Relaxed crystal structures

Nd4CS2 (Cmmm), relaxed in r2SCAN+rVV10:
{"group": "Cmmm", "cell": {"a": 8.162, "b": 11.258, "c": 3.91}, "sites": [["Nd", "4g", 0.2835, 0, 0], ["Nd", "4j", 0, 0.2679, 0.5], ["C", "2c", 0.5, 0, 0.5], ["S", "4e", 0.25, 0.25, 0]]}

FeCo5Ga2 (I4/mmm), relaxed in r2SCAN+rVV10:
{"group": "I4/mmm", "cell": {"a": 4.034, "c": 11.264}, "sites": [["Fe", "2a", 0, 0, 0], ["Co", "2b", 0, 0, 0.5], ["Co", "8g", 0, 0.5, 0.1189], ["Ga", "4e", 0, 0, 0.25]]}

FeCo5Ga2 (P4/mmm), relaxed in r2SCAN+rVV10:
{"group": "P4/mmm", "cell": {"a": 4.003, "c": 5.682}, "sites": [["Fe", "1a", 0, 0, 0], ["Co", "1d", 0.5, 0.5, 0.5], ["Ga", "1c", 0.5, 0.5, 0], ["Ga", "1b", 0, 0, 0.5], ["Co", "4i", 0, 0.5, 0.253]]}

FeCo5Ga2 (P4/mmm), relaxed in revTPSS:
{"group": "P4/mmm", "cell": {"a": 3.97, "c": 5.642}, "sites": [["Fe", "1a", 0, 0, 0], ["Co", "1d", 0.5, 0.5, 0.5], ["Ga", "1c", 0.5, 0.5, 0], ["Ga", "1b", 0, 0, 0.5], ["Co", "4i", 0, 0.5, 0.2511]]}

MnFe2B4 (Immm), relaxed in r2SCAN+rVV10:
{"group": "Immm", "cell": {"a": 2.91, "b": 2.958, "c": 12.819}, "sites": [["Mn", "2a", 0, 0, 0], ["Fe", "4j", 0.5, 0, 0.3145], ["B", "4i", 0, 0, 0.4327], ["B", "4j", 0.5, 0, 0.1425]]}

Zr2Fe3Ni4 (C2/m), relaxed in r2SCAN+rVV10:
{"group": "C2/m", "cell": {"a": 4.701, "b": 8.295, "c": 6.377, "beta": 108.05}, "sites": [["Zr", "4i", 0.3779, 0, 0.7191], ["Fe", "2a", 0, 0, 0], ["Fe", "4e", 0.25, 0.25, 0], ["Ni", "8j", 0.1395, 0.1652, 0.3409]]}
